Relaxed structures: Fm-3m LaS(100) on Fm-3m ScSb(100)

1 cell of LaS(100) on 1 of ScSb(100), with [01-1] along [011]; the film is strained by +0.1% and +0.1% in the plane and +0.1% along its normal. The learned potential PET-MAD placed the film on the substrate, for up to three pairs of terminations. DFT then relaxed up to 6 Å on each side of the interface, with the rest of the substrate held and the rest of the film rigid, and the same atoms of each slab alone.

The interface (4 La, 4 S, 4 Sb and 4 Sc atoms), relaxed in r2SCAN+rVV10:
16
Lattice="4.152 0 0 0 4.152 0 0 0 34.56" pbc="T T F"
Sb 4.152 0.005 6.861
Sc 2.073 2.085 7.159
Sc 0.001 0.003 9.896
Sb 2.076 2.079 9.987
Sb 0.003 0.005 12.901
Sc 2.079 2.081 12.863
Sb 2.084 2.082 15.749
Sc 0.008 0.006 15.906
S 0.012 0.007 18.691
La 2.088 2.083 18.854
La 0.015 0.005 21.749
S 2.091 2.081 21.732
S 0.014 0.005 24.627
La 2.092 2.08 24.636
La 0.014 0.006 27.432
S 2.091 2.082 27.679

The slab of Fm-3m ScSb(100) alone (4 Sb and 4 Sc atoms), relaxed in r2SCAN+rVV10:
8
Lattice="4.152 0 0 0 4.152 0 0 0 22.4" pbc="T T F"
Sb 4.152 0.005 6.648
Sc 2.073 2.085 6.946
Sc 0.001 0.003 9.683
Sb 2.076 2.079 9.774
Sb 0 4.151 12.611
Sc 2.076 2.075 12.734
Sc 4.152 4.148 15.463
Sb 2.075 2.072 15.734

The strained slab of Fm-3m LaS(100) alone (4 La and 4 S atoms), relaxed in r2SCAN+rVV10:
8
Lattice="4.152 0 0 0 4.152 0 0 0 22.4" pbc="T T F"
S 0.015 0.006 6.704
La 2.091 2.082 6.968
La 0.016 0.003 9.749
S 2.092 2.079 9.758
S 0.015 0.002 12.652
La 2.093 2.077 12.661
La 0.015 0.003 15.457
S 2.092 2.079 15.704
